Relaxed structures from a DFT study of BCl adsorbed on W(110)

They can include metastable forms and reference structures, such as a clean host or a free molecule. Learned potentials proposed many of the starting structures, and made any amorphous part.

A slab (BClW64), relaxed in rev-vdW-DF2 with the first 32 atoms held:
66
Lattice="10.9878 0 0 -3.6626 10.3594 0 0 0 22.5" pbc="T T F"
W 0 0 6
W 2.747 0 6
W 5.494 0 6
W 8.241 0 6
W -0.916 2.59 6
W 1.831 2.59 6
W 4.578 2.59 6
W 7.325 2.59 6
W -1.831 5.18 6
W 0.916 5.18 6
W 3.663 5.18 6
W 6.41 5.18 6
W -2.747 7.769 6
W 0 7.769 6
W 2.747 7.769 6
W 5.494 7.769 6
W 0.916 1.295 8.243
W 3.663 1.295 8.243
W 6.41 1.295 8.243
W 9.156 1.295 8.243
W 0 3.885 8.243
W 2.747 3.885 8.243
W 5.494 3.885 8.243
W 8.241 3.885 8.243
W -0.916 6.475 8.243
W 1.831 6.475 8.243
W 4.578 6.475 8.243
W 7.325 6.475 8.243
W -1.831 9.064 8.243
W 0.916 9.064 8.243
W 3.663 9.064 8.243
W 6.41 9.064 8.243
W 2.738 0.001 10.489
W 8.236 0 10.496
W 10.975 0.009 10.496
W -0.917 2.594 10.496
W 1.831 2.59 10.492
W 4.58 2.586 10.496
W 7.325 2.59 10.485
W -1.819 5.197 10.462
W 0.924 5.179 10.489
W 3.675 5.171 10.496
W 6.414 5.18 10.496
W 0 7.77 10.49
W 2.751 7.762 10.489
W 5.494 7.769 10.492
W 8.237 7.777 10.489
W 1.819 10.342 10.462
W -0.919 6.47 12.639
W 0.919 9.069 12.639
W 6.367 1.235 12.658
W 0.892 1.298 12.656
W 3.64 1.299 12.658
W 9.109 1.329 12.716
W 0.022 3.88 12.658
W 2.771 3.882 12.656
W 5.542 3.851 12.716
W 8.283 3.944 12.659
W 1.835 6.472 12.655
W 4.589 6.453 12.656
W 7.313 6.494 12.658
W 3.674 9.045 12.658
W -1.835 9.067 12.655
W 6.399 9.086 12.656
B 7.326 2.59 14.116
Cl 7.321 2.587 15.89

A slab (BClW64), relaxed in rev-vdW-DF2 with the first 32 atoms held:
66
Lattice="10.9878 0 0 -3.6626 10.3594 0 0 0 22.5" pbc="T T F"
W 0 0 6
W 2.747 0 6
W 5.494 0 6
W 8.241 0 6
W -0.916 2.59 6
W 1.831 2.59 6
W 4.578 2.59 6
W 7.325 2.59 6
W -1.831 5.18 6
W 0.916 5.18 6
W 3.663 5.18 6
W 6.41 5.18 6
W -2.747 7.769 6
W 0 7.769 6
W 2.747 7.769 6
W 5.494 7.769 6
W 0.916 1.295 8.243
W 3.663 1.295 8.243
W 6.41 1.295 8.243
W 9.156 1.295 8.243
W 0 3.885 8.243
W 2.747 3.885 8.243
W 5.494 3.885 8.243
W 8.241 3.885 8.243
W -0.916 6.475 8.243
W 1.831 6.475 8.243
W 4.578 6.475 8.243
W 7.325 6.475 8.243
W -1.831 9.064 8.243
W 0.916 9.064 8.243
W 3.663 9.064 8.243
W 6.41 9.064 8.243
W 0 0 10.491
W 2.743 0.008 10.489
W 5.494 0 10.49
W 1.818 2.599 10.496
W 4.57 2.591 10.489
W 7.313 2.573 10.462
W 10.068 2.59 10.496
W -1.831 5.18 10.485
W 0.914 5.184 10.496
W 3.663 5.18 10.492
W 6.411 5.175 10.496
W -2.742 7.769 10.496
W 0.012 7.786 10.462
W 2.755 7.769 10.489
W 5.507 7.76 10.496
W 4.582 10.352 10.489
W 6.412 1.299 12.639
W 0.913 9.061 12.639
W 0.905 1.317 12.656
W 3.658 1.298 12.655
W 9.168 1.275 12.658
W 8.198 3.824 12.659
W -0.049 3.919 12.717
W 2.723 3.888 12.656
W 5.471 3.889 12.658
W 7.374 6.44 12.717
W -0.873 6.535 12.659
W 1.854 6.471 12.658
W 4.603 6.472 12.656
W 6.421 9.042 12.656
W -1.843 9.085 12.658
W 3.667 9.061 12.655
B -1.832 5.18 14.115
Cl -1.832 5.181 15.888

A slab (BClW64), relaxed in rev-vdW-DF2 with the first 32 atoms held:
66
Lattice="10.9878 0 0 -3.6626 10.3594 0 0 0 22.5" pbc="T T F"
W 0 0 6
W 2.747 0 6
W 5.494 0 6
W 8.241 0 6
W -0.916 2.59 6
W 1.831 2.59 6
W 4.578 2.59 6
W 7.325 2.59 6
W -1.831 5.18 6
W 0.916 5.18 6
W 3.663 5.18 6
W 6.41 5.18 6
W -2.747 7.769 6
W 0 7.769 6
W 2.747 7.769 6
W 5.494 7.769 6
W 0.916 1.295 8.243
W 3.663 1.295 8.243
W 6.41 1.295 8.243
W 9.156 1.295 8.243
W 0 3.885 8.243
W 2.747 3.885 8.243
W 5.494 3.885 8.243
W 8.241 3.885 8.243
W -0.916 6.475 8.243
W 1.831 6.475 8.243
W 4.578 6.475 8.243
W 7.325 6.475 8.243
W -1.831 9.064 8.243
W 0.916 9.064 8.243
W 3.663 9.064 8.243
W 6.41 9.064 8.243
W 2.747 0 10.49
W 8.241 0 10.492
W 10.984 0.007 10.489
W 1.823 2.591 10.489
W 4.566 2.573 10.462
W 7.321 2.59 10.496
W 10.059 2.599 10.496
W -1.833 5.184 10.496
W 0.916 5.18 10.492
W 3.665 5.175 10.496
W 6.41 5.179 10.486
W -2.735 7.787 10.462
W 0.009 7.769 10.489
W 2.76 7.76 10.496
W 5.499 7.769 10.496
W 1.835 10.352 10.488
W 3.665 1.299 12.639
W -1.835 9.06 12.639
W 0.912 1.298 12.655
W 6.422 1.276 12.658
W 9.146 1.317 12.656
W 5.452 3.825 12.659
W -0.024 3.888 12.656
W 2.725 3.889 12.658
W 8.192 3.919 12.716
W 4.626 6.441 12.717
W -0.893 6.47 12.658
W 1.855 6.472 12.656
W 7.368 6.535 12.659
W 3.673 9.043 12.656
W 0.92 9.061 12.655
W 6.398 9.084 12.658
B 6.407 5.181 14.116
Cl 6.399 5.187 15.89
